Relaxed crystal structures

Ca3Ni6Sb4As2 (Immm), relaxed in r2SCAN:
{"group": "Immm", "cell": {"a": 4.22, "b": 10.468, "c": 12.795}, "sites": [["Ca", "2a", 0, 0, 0], ["Ca", "4i", 0, 0, 0.3391], ["Ni", "4h", 0, 0.2291, 0.5], ["Ni", "8l", 0, 0.2614, 0.1484], ["Sb", "8l", 0, 0.3593, 0.3299], ["As", "4g", 0, 0.3772, 0]]}

HfZr2Ni4Sb4 (I-42m), relaxed in r2SCAN:
{"group": "I-42m", "cell": {"a": 6.059, "c": 11.991}, "sites": [["Hf", "2a", 0, 0, 0], ["Zr", "4d", 0, 0.5, 0.25], ["Ni", "8i", 0.239, 0.239, 0.1283], ["Sb", "4c", 0, 0.5, 0], ["Sb", "4e", 0, 0, 0.2624]]}

Sr3Ni6Sb4As2 (Immm), relaxed in r2SCAN:
{"group": "Immm", "cell": {"a": 4.302, "b": 10.693, "c": 13.044}, "sites": [["Sr", "2a", 0, 0, 0], ["Sr", "4i", 0, 0, 0.3388], ["Ni", "4h", 0, 0.2336, 0.5], ["Ni", "8l", 0, 0.2592, 0.1488], ["Sb", "8l", 0, 0.3555, 0.3292], ["As", "4g", 0, 0.3692, 0]]}

HfZr2Ni4Sb4 (P-42m), relaxed in r2SCAN:
{"group": "P-42m", "cell": {"a": 6.044, "c": 6.051}, "sites": [["Hf", "1d", 0.5, 0.5, 0], ["Zr", "2f", 0.5, 0, 0.5], ["Ni", "4n", 0.2579, 0.2579, 0.2556], ["Sb", "1b", 0.5, 0.5, 0.5], ["Sb", "1c", 0, 0, 0.5], ["Sb", "2e", 0.5, 0, 0]]}
